Relaxed structures: amorphous SiO2/HfO2 with an oxide layer of 75% Lu and 25% Ta

Each slab has the added oxide between SiO2 below and HfO2 above. Learned potentials melted, quenched and relaxed it. DFT then relaxed only its middle, for up to 12 steps.

A slab (Hf24Lu6O110Si24Ta2), relaxed in r2SCAN:
166
Lattice="10.5 0 0 0 10.5 0 0 0 29" pbc="T T F"
O 4.976 3.59 5.235
O 7.311 4.863 5.286
O 5.118 6.359 5.295
O 6.064 8.851 5.347
O 5.819 0.955 5.436
O 8.697 2.614 5.541
O 8.28 0.032 5.567
O 0.345 1.408 5.613
O 3.318 1.573 5.713
Si 5.746 4.946 5.751
Si 4.845 2.131 5.987
O 9.864 5.05 6.044
Si 5.002 7.804 6.025
O 3.46 8.271 5.95
Si 6.719 10.214 5.972
Si 9.296 1.217 6.117
Si 8.514 4.124 6.098
Si 1.825 1.175 6.291
O 1.703 10.051 6.296
O 1.164 7.209 6.502
Si 2.095 8.552 6.777
Si 0.31 5.913 7.076
O 5.679 4.941 7.384
O 5.481 2.404 7.497
O 1.847 2.175 7.579
O 7.958 3.794 7.595
O 5.318 7.782 7.625
O 6.62 9.999 7.609
O 9.252 0.925 7.746
O 1.253 4.799 7.808
Si 6.4 3.652 8.068
O 9.771 6.56 8.101
O 2.117 8.838 8.375
Si 1.799 3.466 8.557
Si 5.643 9.071 8.558
O 8.858 8.914 8.775
O 4.357 10.012 8.876
Si 9.108 0.045 9.11
O 3.264 3.606 9.342
Si 9.289 7.47 9.319
O 6.418 3.738 9.649
Si 3.063 9.336 9.581
O 0.772 3.021 9.695
O 10.426 0.047 9.979
O 6.215 8.793 10.034
O 8.003 0.829 10.073
O 8.018 6.766 10.073
O 10.496 7.418 10.434
O 3.741 8.042 10.533
O 2.359 10.242 10.693
Si 3.711 2.967 10.791
O 4.488 1.613 10.948
Lu 0.803 1.508 11.086
Si 6.299 3.874 11.223
Si 5.245 8.385 11.266
O 4.692 4.198 11.489
Si 8.053 1.338 11.634
Si 7.611 6.541 11.619
O 2.438 3.01 11.833
Si 0.013 6.609 11.836
O 6.84 2.509 11.896
O 0.3 5.018 11.877
O 7.292 4.971 11.857
O 6.186 7.264 11.998
O 9.424 2.112 12.076
O 4.679 9.424 12.355
Lu 2.53 4.982 12.517
O 8.991 6.838 12.49
Lu 2.388 9.1 12.502
O 7.412 0.239 12.603
O 1.401 7.154 12.568
Lu 5.397 0.906 12.769
O 1.1 0.1 13.347
Lu 9.938 3.903 13.637
O 4.578 2.608 14.006
O 1.299 5.012 14.248
O 3.708 5.734 14.318
O 3.136 8.184 14.265
Si 0.493 0.67 14.727
O 0.04 2.195 14.688
O 7.014 5.65 14.685
O 4.753 0.215 14.94
Ta 2.023 6.649 15.03
O 0.514 7.865 15.046
O 9.59 10.201 15.282
O 9.365 4.941 15.41
Hf 5.275 5.667 15.548
O 8.558 7.649 15.464
O 6.958 1.637 15.573
Ta 5.108 2.127 15.685
Si 8.236 6.032 15.683
Si 9.791 8.613 15.744
Hf 4.189 9.028 15.748
O 5.678 7.734 15.791
O 1.44 0.404 16.035
O 5.395 3.87 16.312
O 2.614 7.989 16.625
O 1.865 5.731 16.698
Hf 8.088 0.719 16.805
O 7.675 6.116 17.248
O 4.086 1.726 17.263
O 10.205 8.819 17.373
O 9.712 1.867 17.495
O 4.953 6.123 17.575
O 7.706 9.353 17.625
Lu 0.869 3.95 17.709
O 4.864 9.194 17.708
Hf 0.855 0.466 17.946
Hf 6.291 7.695 17.884
O 10.317 5.804 17.958
Hf 1.234 7.347 18.013
O 7.323 1.324 18.469
O 1.794 1.916 18.725
O 2.718 4.196 18.669
O 1.882 9.465 18.711
Hf 3.766 2.296 19.126
O 7.703 4.036 19.194
Hf 3.999 5.573 19.232
Hf 8.772 5.653 19.192
Hf 8.722 2.395 19.341
Hf 8.978 8.971 19.264
Hf 3.725 9.092 19.331
O 2.614 7.095 19.357
O 7.694 7.427 19.434
O 9.94 0.308 19.603
O 10.235 3.863 19.655
O 5.104 7.512 19.724
O 10.305 7.564 19.73
O 4.503 0.439 19.773
O 4.962 3.846 19.786
O 3.749 2.166 21.392
O 9 2.162 21.391
O 3.751 5.659 21.387
O 8.998 5.664 21.387
O 3.749 9.175 21.384
O 8.997 9.174 21.383
O 1.024 2.164 21.59
O 6.274 2.161 21.581
O 1.021 5.661 21.584
O 6.273 5.657 21.588
O 1.022 9.165 21.581
O 6.271 9.16 21.584
Hf 5.155 0.411 21.873
Hf 10.406 0.414 21.875
Hf 5.156 3.908 21.878
Hf 10.408 3.911 21.879
Hf 5.162 7.409 21.874
Hf 10.409 7.414 21.871
Hf 2.492 2.162 22.978
Hf 7.739 2.158 22.974
Hf 2.494 5.661 22.97
Hf 7.744 5.658 22.972
Hf 2.493 9.166 22.968
Hf 7.744 9.163 22.97
O 3.782 0.414 23.346
O 9.031 0.41 23.348
O 9.031 3.913 23.347
O 3.785 7.415 23.34
O 9.036 7.415 23.34
O 1.34 0.411 23.402
O 6.588 0.411 23.399
O 1.343 3.915 23.405
O 3.784 3.913 23.35
O 6.592 3.906 23.403
O 1.347 7.414 23.393
O 6.597 7.409 23.399

A slab (Hf24Lu6O110Si24Ta2), relaxed in r2SCAN:
166
Lattice="10.5 0 0 0 10.5 0 0 0 30" pbc="T T F"
O 4.485 0.013 5.099
O 4.401 7.62 5.162
O 4.502 2.638 5.646
O 2.312 8.982 5.739
Si 3.951 9.093 5.698
O 3.802 5.15 5.841
Si 5.057 1.201 6.096
O 6.688 1.162 6.261
Si 4.222 6.594 6.443
O 2.048 3.235 6.474
Si 3.596 3.694 6.49
O 0.42 6.954 6.876
Si 1.615 8.083 6.949
O 8.996 0.065 7.148
O 10.227 4.294 7.099
O 5.656 6.439 7.185
O 4.698 9.013 7.162
O 8.428 6.353 7.375
O 2.917 7.122 7.357
Si 7.608 0.792 7.577
O 4.47 0.941 7.614
Si 0.862 3.185 7.574
Si 9.959 5.845 7.615
O 0.916 9.347 7.749
O 0.477 1.61 7.757
Si 10.395 0.1 8.011
O 4.059 3.789 8.037
Si 6.963 6.134 8.077
Si 5.059 10.08 8.31
O 8.03 2.126 8.449
O 6.933 4.547 8.368
O 6.671 10.283 8.476
O 1.39 3.783 9
O 10.129 5.748 9.21
Si 7.271 3.242 9.331
O 7.008 7.035 9.417
O 9.867 10.331 9.514
Si 4.502 3.778 9.594
O 4.529 9.549 9.715
O 5.759 2.765 9.763
Si 0.939 5.101 9.889
O 1.909 6.43 9.985
O 4.933 5.234 10.223
O 3.297 3.341 10.587
O 8.187 3.203 10.658
Si 7.541 7.397 10.904
O 7.803 9.037 10.865
Si 9.201 9.88 10.896
O 2.375 9.053 11.019
Si 2.236 7.459 11.205
Si 3.852 9.798 11.172
O 3.695 0.898 11.257
O 0.654 4.699 11.426
O 1.328 1.815 11.617
Si 4.939 6.035 11.634
O 8.685 6.559 11.621
O 9.176 0.835 11.724
Si 2.896 2.206 11.657
O 3.7 7.038 11.664
O 10.174 8.989 11.776
O 6.256 6.96 11.907
O 1.165 7.132 12.443
Si 0.067 1.344 12.508
O 6.861 4.272 12.477
O 4.663 9.405 12.482
Ta 7.915 2.813 12.579
Si 0.85 5.558 12.78
O 4.67 5.175 12.984
O 3.408 2.763 13.117
O 9.937 2.753 13.051
O 6.951 1.472 13.461
O 2.167 5.04 13.52
Lu 7.951 5.852 13.512
O 0.452 0.247 13.602
Si 3.555 4.264 13.717
Hf 10.282 8.83 13.733
O 10.168 5.395 13.858
O 8.649 7.745 14.246
Lu 5.445 10.053 14.281
O 8.198 3.777 14.464
O 1.254 8.414 15.01
Hf 10.297 3.624 15.056
O 4.046 4.401 15.258
O 9.659 1.743 15.376
O 9.13 9.723 15.446
O 1.661 3.275 15.451
O 6.034 8.479 15.579
O 3.597 10.025 15.715
Lu 7.466 2.196 15.753
O 5.841 0.911 15.873
O 7.081 6.158 15.976
Lu 4.955 6.291 16.078
Hf 7.969 8.106 16.194
Si 9.71 0.453 16.32
Ta 2.148 8.982 16.511
O 3.231 7.435 16.723
O 0.629 0.001 16.943
Hf 2.885 3.698 16.945
O 9.714 3.956 16.967
O 9.343 6.894 17.122
Hf 4.587 0.45 17.311
O 6.851 3.453 17.27
O 8.592 0.945 17.402
Lu 8.1 5.192 17.638
O 4.265 2.356 17.687
O 4.312 5.073 17.71
O 1.716 5.096 17.878
O 1.204 8.122 17.998
O 1.605 2.455 18.079
O 8.28 8.836 18.202
O 2.862 10.214 18.253
O 5.889 10.332 18.66
Hf 5.624 3.473 18.847
Hf 0.254 3.916 18.79
Hf 2.696 6.647 18.76
Hf 9.924 7.679 18.939
Hf 1.147 0.692 18.956
O 4.553 7.737 18.959
Lu 7.997 0.276 19.283
O 6.577 5.261 19.252
O 9.574 5.514 19.374
O 10.065 2.166 19.727
O 6.8 2.192 19.918
O 10.174 9.854 19.867
O 1.165 6.969 20.118
O 3.759 5.588 20.214
Hf 4.976 9.324 20.193
Hf 5.517 6.501 20.36
O 4.458 3.078 20.517
O 1.368 4.006 20.488
O 1.706 0.951 20.795
O 6.625 8.386 20.803
O 4.234 0.419 20.98
O 9.365 7.706 21.08
O 4.011 7.965 21.491
Hf 0.453 2.5 21.618
Hf 3.166 4.206 21.688
Hf 0.167 6.054 21.809
Hf 5.848 2.289 21.864
O 6.52 6.157 22.041
Hf 10.448 9.419 21.981
O 6.644 0.406 22.101
O 2.1 5.777 22.246
Hf 3.003 0.685 22.481
O 10.193 4.11 22.527
O 10.152 0.942 22.623
Hf 7.865 7.729 22.562
O 2.251 2.614 22.653
O 7.673 2.817 22.819
O 4.885 4.237 22.755
O 1.718 9.741 22.784
O 0.631 7.652 23.032
Hf 2.723 7.809 23.036
O 8.808 9.408 23.18
O 4.719 1.428 23.305
O 8.929 6.151 23.268
Hf 8.441 1.066 23.739
O 3.839 9.542 23.736
Hf 5.759 9.993 23.718
Hf 5.527 5.951 23.778
O 6.325 8.021 23.888
Hf 8.565 4.193 23.953
O 3.772 6.682 24.28
O 6.911 4.952 24.752
O 6.999 0.374 24.909
O 9.164 2.538 24.858

A slab (Hf24Lu6O110Si24Ta2), relaxed in r2SCAN:
166
Lattice="10.5 0 0 0 10.5 0 0 0 29" pbc="T T F"
O 0.985 2.749 5.129
O 1.237 5.369 5.256
O 4.037 5.784 5.327
O 2.121 0.061 5.503
O 10.129 0.573 5.504
O 2.299 7.861 5.481
O 9.185 4.072 5.712
Si 1.067 1.28 5.838
Si 0.334 4.105 5.827
O 6.572 4.59 5.815
Si 2.515 6.272 5.804
O 8.583 8.67 5.809
O 7.373 2.01 5.891
O 6.233 7.219 5.875
Si 5.492 5.781 6.141
Si 7.741 3.559 6.343
O 6.373 9.893 6.348
Si 1.964 9.177 6.378
Si 9.562 9.841 6.417
Si 7.108 8.425 6.508
Si 7.122 0.737 6.906
O 0.416 9.106 6.928
O 8.574 0.166 7.434
O 1.441 1.63 7.407
O 0.587 4.054 7.427
O 2.531 6.176 7.422
O 5.068 5.57 7.701
O 2.905 9.26 7.704
O 7.752 3.458 7.998
O 3.155 3.699 7.972
Si 1.657 3.068 8.144
O 7.347 8.009 8.067
O 6.284 1.317 8.163
Si 3.575 5.255 8.256
Si 6.827 2.57 8.982
Si 2.995 9.694 9.261
O 3.614 0.703 9.546
Si 8.199 8.137 9.512
O 9.601 8.998 9.547
O 1.167 2.874 9.706
O 5.403 2.885 9.71
O 3.383 5.767 9.759
O 1.512 9.746 9.843
O 7.917 2.027 9.997
O 3.777 8.497 10.007
Si 4.659 1.573 10.435
O 8.438 6.803 10.37
Si 4.022 7.008 10.608
O 7.328 9.059 10.588
Si 0.269 9.199 10.671
O 5.571 6.762 10.768
O 5.692 0.464 10.971
Si 0.583 3.101 11.217
O 0.514 7.766 11.429
O 0.771 4.7 11.482
Si 8.078 2.272 11.568
O 9.508 2.973 11.652
Si 6.893 10.191 11.673
O 4.206 2.325 11.804
O 0.08 10.259 11.88
O 6.86 3.212 12.079
O 3.303 6.886 12.092
Lu 7.049 7.201 12.071
O 7.966 0.785 12.205
O 1.269 2.075 12.263
Ta 10.444 6.192 12.291
O 4.789 4.754 12.547
Si 5.301 3.24 12.601
O 6.537 9.244 12.918
Si 0.803 0.69 13.031
O 8.737 6.186 13.07
Si 4.2 6.12 13.199
O 5.461 7.028 13.736
O 2.057 0.104 13.842
O 0.671 6.036 13.935
O 10.092 0.916 14.138
O 5.405 2.671 14.114
O 3.486 5.731 14.59
O 9.324 8.578 14.618
O 6.786 4.928 14.962
Lu 6.127 9.109 15.021
Si 6.161 3.479 15.317
Lu 9.204 6.459 15.349
Ta 9.357 10.199 15.422
O 7.537 0.018 15.604
Lu 5.319 6.138 15.804
Lu 2.57 10.213 15.841
O 7.368 2.665 15.948
Lu 1.796 5.453 15.875
O 4.172 8.693 15.938
O 7.19 7.541 15.967
O 0.657 7.165 16.227
O 10.476 4.38 16.343
O 4.899 3.848 16.351
O 0.562 9.987 16.373
O 2.796 1.245 17.48
O 2.974 6.436 17.505
O 9.045 9.363 17.542
O 9.393 1.552 17.648
O 2.269 3.892 17.65
O 9.139 6.816 17.707
O 5.717 1.484 17.82
Hf 0.366 8.344 17.766
O 5.849 9.277 17.802
Hf 7.534 2.569 17.886
Hf 0.268 3.178 17.918
O 5.702 6.735 17.854
O 2.304 9.113 17.87
Hf 4.111 2.851 18.052
Hf 7.468 8.058 18.052
Hf 4.082 8.201 18.052
O 8.898 3.989 18.496
O 6.258 3.923 18.602
Hf 2.359 5.504 19.218
Hf 5.819 0.178 19.335
Hf 2.292 0.277 19.274
Hf 9.302 0.263 19.277
Hf 9.452 5.694 19.34
Hf 5.641 5.537 19.436
O 0.47 9.691 19.439
O 3.968 4.348 19.504
O 0.607 4.479 19.46
O 0.634 6.984 19.54
O 0.652 1.716 19.648
O 7.61 9.521 19.579
O 4.053 9.641 19.555
O 7.591 1.576 19.744
O 7.534 6.675 19.739
O 4.002 1.676 19.789
O 4.003 6.925 19.805
O 2.31 0.519 21.426
O 5.819 0.523 21.424
O 9.32 0.522 21.419
O 2.308 5.771 21.428
O 5.817 5.776 21.424
O 9.314 5.775 21.43
O 2.312 3.043 21.626
O 5.815 3.047 21.616
O 9.313 3.05 21.617
O 2.322 8.296 21.623
O 5.822 8.299 21.614
O 9.325 8.297 21.622
Hf 0.561 1.929 21.909
Hf 4.065 1.932 21.911
Hf 7.566 1.931 21.905
Hf 0.571 7.18 21.916
Hf 4.071 7.183 21.909
Hf 7.571 7.182 21.91
Hf 2.313 4.515 23.011
Hf 5.816 4.517 23.005
Hf 9.314 4.516 23.011
Hf 2.323 9.765 23.011
Hf 5.824 9.765 23.006
Hf 9.324 9.768 23.007
O 0.566 0.554 23.381
O 4.068 0.556 23.379
O 7.575 0.556 23.375
O 0.559 3.363 23.438
O 4.067 3.367 23.436
O 7.563 3.366 23.434
O 0.565 5.804 23.388
O 4.064 5.807 23.377
O 7.562 5.808 23.383
O 0.576 8.612 23.443
O 4.077 8.615 23.438
O 7.571 8.616 23.436

A slab (Hf24Lu6O110Si24Ta2), relaxed in r2SCAN:
166
Lattice="10.5 0 0 0 10.5 0 0 0 29" pbc="T T F"
O 3.092 10.142 5.142
O 5.09 1.649 5.16
O 2.459 2.173 5.175
O 7.808 2.2 5.425
O 2.63 7.328 5.449
Si 3.602 1.123 5.645
O 10.441 2.784 5.74
O 6.095 4.151 5.686
O 2.141 4.635 5.833
O 9.418 0.23 5.903
Si 6.279 2.517 5.877
O 0.182 6.115 5.895
Si 3.26 8.761 5.993
Si 1.507 3.139 6.072
Si 9.194 1.832 6.201
Si 1.749 6.162 6.225
O 4.846 8.746 6.216
O 8.343 5.433 6.332
O 9.32 8.074 6.46
O 6.265 6.781 6.632
Si 6.777 5.261 6.677
Si 9.443 6.507 6.831
O 7.219 9.412 6.755
Si 8.832 9.543 6.856
Si 6.088 8.315 7.122
O 3.617 1.126 7.276
O 6.202 2.205 7.476
O 2.619 8.9 7.47
O 1.699 2.822 7.667
O 8.988 1.961 7.826
O 1.749 6.509 7.833
O 6.53 4.688 8.177
Si 3.077 2.262 8.303
O 4.138 3.494 8.403
O 9.324 9.931 8.354
O 9.465 6.393 8.463
Si 2.61 7.685 8.545
Si 5.746 3.326 8.554
O 5.972 8.357 8.755
O 3.969 6.852 8.859
Si 8.858 0.84 9.01
O 7.342 0.692 9.61
O 3.093 1.417 9.705
Si 4.859 7.944 9.79
Si 9.266 5.963 9.993
O 1.932 8.009 9.997
O 6.107 2.965 10.068
O 4.071 9.334 10.122
O 9.756 1.155 10.321
O 8.913 4.483 10.466
O 8.143 7.004 10.58
Si 6.529 1.561 10.717
O 0.215 6.239 10.666
Si 3.717 0.321 10.769
O 5.491 7.236 11.076
O 5.219 0.817 11.263
Si 1.255 7.277 11.254
Si 6.988 7.039 11.694
Si 9.226 1.33 11.852
O 7.672 1.946 11.86
O 2.678 0.182 11.973
O 0.553 8.386 12.249
O 6.905 5.463 12.289
Lu 8.829 4.125 12.495
O 1.989 6.485 12.532
O 10.14 2.414 12.607
O 4.432 4.173 12.689
O 9.281 10.452 12.674
O 7.244 8.072 12.849
Lu 0.998 10.342 13.116
O 9.703 5.94 13.248
Si 5.715 4.879 13.251
Ta 0.413 7.109 13.887
Lu 3.02 5.101 13.992
Lu 7.925 9.498 14.136
O 6.638 3.845 14.189
O 5.136 6.095 14.189
O 6.481 0.512 14.704
O 9.775 8.362 14.714
O 1.723 8.903 14.714
O 2.38 3.334 14.929
O 9.347 3.915 14.884
O 0.229 0.628 15.057
O 1.365 6.134 15.198
O 3.923 10.254 15.275
O 6.022 8.612 15.516
Lu 0.556 2.707 15.638
Si 5.513 10.185 15.634
Ta 7.737 4.24 15.689
Si 2.853 9.185 15.855
Hf 5.272 6.783 16.125
O 3.69 5.314 16.205
O 7.189 5.935 16.172
Hf 0.015 9.611 16.301
O 3.477 7.811 16.406
O 8.475 9.58 16.41
Lu 3.56 3.092 16.823
O 1.838 1.925 17.128
O 2.001 9.838 17.06
O 7.644 3.188 17.166
O 0.415 4.489 17.232
Hf 1.951 5.937 17.245
O 5.605 0.003 17.259
O 0.62 7.59 17.489
O 10.36 0.421 17.936
O 5.834 7.66 17.949
Hf 7.275 9.186 17.91
O 5.334 4.102 17.962
O 2.588 4.237 18.382
Hf 2.016 0.691 18.673
O 7.495 0.549 18.766
O 3.785 1.84 18.756
Hf 7.278 4.062 19.019
O 8.853 5.285 19.009
O 3.465 6.446 18.957
O 8.782 8.762 19.126
Hf 0.008 4.117 19.172
O 3.65 9.798 19.238
Hf 5.368 0.732 19.264
Hf 10.426 7.736 19.352
Hf 4.534 8.05 19.438
Hf 9.306 0.816 19.51
O 8.902 2.753 19.452
Hf 4.24 4.597 19.483
O 0.913 2.169 19.81
O 0.863 5.902 19.804
O 6.166 2.507 19.937
O 6.058 5.62 19.907
O 6.119 9.326 19.893
O 0.931 9.402 19.852
O 4.904 0.628 21.494
O 10.155 0.633 21.483
O 4.9 4.123 21.496
O 10.15 4.129 21.483
O 4.901 7.619 21.496
O 10.152 7.631 21.485
O 2.184 0.628 21.678
O 7.432 0.626 21.688
O 2.179 4.132 21.681
O 7.426 4.123 21.696
O 2.181 7.631 21.68
O 7.43 7.625 21.691
Hf 1.066 2.379 21.962
Hf 6.315 2.373 21.983
Hf 1.065 5.88 21.964
Hf 6.315 5.874 21.983
Hf 1.066 9.38 21.964
Hf 6.318 9.375 21.978
Hf 3.65 0.626 23.075
Hf 8.907 0.627 23.073
Hf 3.648 4.128 23.077
Hf 8.907 4.125 23.075
Hf 3.648 7.627 23.077
Hf 8.905 7.626 23.074
O 10.202 2.38 23.44
O 10.201 5.878 23.441
O 4.945 9.376 23.446
O 10.2 9.382 23.439
O 2.503 2.379 23.491
O 4.945 2.374 23.455
O 7.76 2.373 23.508
O 2.503 5.881 23.496
O 4.946 5.872 23.455
O 7.761 5.878 23.505
O 2.502 9.378 23.499
O 7.759 9.378 23.505

A slab (Hf24Lu6O110Si24Ta2), relaxed in r2SCAN:
166
Lattice="10.5 0 0 0 10.5 0 0 0 29" pbc="T T F"
O 4.387 8.602 5.125
O 2.157 7.042 5.265
O 7.006 9.18 5.29
O 1.742 9.541 5.343
O 4.971 0.527 5.536
O 9.665 8.575 5.553
Si 2.89 8.423 5.701
Si 5.517 9.542 5.842
O 10.315 5.756 5.945
O 5.868 2.868 5.98
O 2.182 4.626 6.005
O 7.888 6.806 6.049
O 10.125 0.453 6.073
O 8.047 4.34 6.15
Si 8.16 8.385 6.124
Si 1.388 6 6.243
Si 0.329 9.527 6.163
O 3.144 2.26 6.288
Si 4.702 1.822 6.447
O 0.4 2.81 6.464
Si 8.85 5.644 6.614
Si 1.938 3.24 6.768
Si 7.188 3.207 6.872
Si 9.874 1.693 7.045
O 8.286 2.009 7.027
O 3.113 8.473 7.318
O 5.635 9.435 7.455
O 8.072 8.752 7.718
O 0.643 9.047 7.701
O 1.496 6.551 7.774
O 4.987 1.571 8.039
O 8.966 5.626 8.237
Si 1.843 8.073 8.242
O 6.578 3.609 8.341
O 1.97 3.516 8.353
O 10.328 1.296 8.53
Si 6.776 9.222 8.582
Si 5.43 2.753 9.087
O 6.549 7.825 9.338
O 4.255 3.761 9.503
Si 2.704 4.043 9.665
Si 9.009 5.75 9.836
O 2.411 8.057 9.765
O 6.576 10.269 9.765
O 2.34 5.55 10.026
Si 9.911 0.87 10.056
O 9.784 7.125 10.249
O 8.393 1.305 10.299
O 9.893 4.425 10.312
O 4.705 6.431 10.276
O 10.299 9.826 10.383
O 5.919 2.157 10.475
O 7.492 5.753 10.492
Si 6.242 6.846 10.537
Si 3.16 6.833 10.614
Si 6.926 0.939 10.841
O 2.033 3.276 10.942
O 0.102 1.87 11.135
Si 0.345 3.459 11.21
Si 9.926 8.458 11.228
O 8.42 8.822 11.743
O 6.217 7.527 12.028
O 2.936 6.905 12.173
O 6.736 0.787 12.412
O 0.324 8.032 12.463
O 0.442 4.077 12.674
Si 7.498 8.082 12.821
Lu 1.196 6.15 13.027
Lu 2.363 2.819 13.372
O 8.237 6.795 13.491
O 4.398 2.99 14.066
O 7.219 9.065 14.075
Lu 5.837 1.489 14.172
O 1.392 1.326 14.341
O 2.322 4.732 14.326
O 4.333 0.005 14.532
O 10.355 5.984 14.806
Si 8.825 6.423 14.934
O 7.891 5.203 15.497
Lu 4.032 4.438 15.699
O 9.259 10.4 15.685
Lu 0.894 10.491 15.698
O 6.584 2.924 15.878
Ta 7.716 9.456 15.861
O 8.78 7.665 15.997
O 6.376 0.312 16.09
Lu 0.948 4.648 16.072
O 2.635 9.09 16.146
Si 7.918 3.781 16.241
Ta 4.46 9.748 16.17
O 2.495 3.083 16.288
O 9.426 3.172 16.26
O 5.811 8.333 16.261
O 2.622 6.096 16.39
O 4.206 0.697 17.535
O 4.907 5.842 17.622
O 0.808 1.073 17.681
O 0.467 6.241 17.748
Hf 2.317 7.492 17.671
O 0.624 8.815 17.845
O 4.367 3.359 17.942
O 7.658 3.815 17.887
O 7.822 9.043 17.884
O 7.894 1.286 18.077
Hf 6.073 2.212 18.108
Hf 2.52 2.367 18.15
O 0.806 3.63 18.122
O 7.745 6.447 18.078
O 4.149 8.541 18.112
Hf 5.982 7.429 18.215
Hf 9.639 2.299 18.27
Hf 9.446 7.537 18.253
O 2.61 6.096 19.276
Hf 4.362 4.895 19.382
Hf 0.835 10.127 19.433
O 5.903 0.777 19.519
Hf 0.83 5.073 19.517
Hf 4.186 10.041 19.489
Hf 7.796 10.279 19.505
O 2.558 0.809 19.559
Hf 7.744 5.034 19.557
O 9.665 0.804 19.701
O 6.091 3.481 19.841
O 9.547 6.115 19.794
O 9.435 3.544 19.885
O 2.589 3.587 19.888
O 5.971 6.086 19.889
O 2.421 8.807 19.931
O 6.064 8.791 19.875
O 9.47 8.796 19.898
O 0.767 4.682 21.578
O 4.267 4.683 21.58
O 7.769 4.679 21.579
O 0.775 9.933 21.574
O 4.274 9.928 21.575
O 7.769 9.932 21.577
O 0.768 2.157 21.772
O 4.271 2.155 21.766
O 7.766 2.154 21.77
O 0.764 7.406 21.773
O 4.268 7.403 21.776
O 7.772 7.402 21.767
Hf 2.519 3.272 22.058
Hf 6.017 3.274 22.061
Hf 9.517 3.272 22.061
Hf 2.518 8.519 22.058
Hf 6.021 8.52 22.059
Hf 9.518 8.522 22.058
Hf 0.77 0.684 23.159
Hf 4.271 0.684 23.157
Hf 7.767 0.686 23.161
Hf 0.763 5.934 23.164
Hf 4.265 5.934 23.166
Hf 7.769 5.936 23.163
O 2.516 4.638 23.534
O 6.015 4.642 23.535
O 9.516 4.642 23.534
O 2.523 9.888 23.529
O 6.022 9.891 23.532
O 9.522 9.895 23.526
O 2.522 1.83 23.582
O 6.016 1.835 23.588
O 9.516 1.835 23.588
O 2.512 7.08 23.588
O 6.021 7.083 23.586
O 9.514 7.086 23.593
